Relaxed crystal structures

Zr2Pt2N (P-3m1), relaxed in r2SCAN:
{"group": "P-3m1", "cell": {"a": 3.377, "c": 8.274}, "sites": [["N", "1a", 0, 0, 0], ["Zr", "2d", "1/3", "2/3", 0.1594], ["Pt", "2d", "2/3", "1/3", 0.3839]]}

Zr2Pd2N (P-3m1), relaxed in r2SCAN:
{"group": "P-3m1", "cell": {"a": 3.215, "c": 8.832}, "sites": [["N", "1a", 0, 0, 0], ["Zr", "2d", "1/3", "2/3", 0.1466], ["Pd", "2d", "2/3", "1/3", 0.3818]]}

Zr2Rh2N (P-3m1), relaxed in r2SCAN:
{"group": "P-3m1", "cell": {"a": 3.19, "c": 8.658}, "sites": [["N", "1a", 0, 0, 0], ["Zr", "2d", "1/3", "2/3", 0.1577], ["Rh", "2d", "2/3", "1/3", 0.3813]]}

Pt2Zr5N4 (P-3m1), relaxed in r2SCAN:
{"group": "P-3m1", "cell": {"a": 3.288, "c": 16.325}, "sites": [["Zr", "1a", 0, 0, 0], ["N", "2d", "1/3", "2/3", 0.0791], ["Zr", "2d", "2/3", "1/3", 0.1603], ["N", "2c", 0, 0, 0.2415], ["Zr", "2d", "1/3", "2/3", 0.3207], ["Pt", "2d", "2/3", "1/3", 0.4387]]}
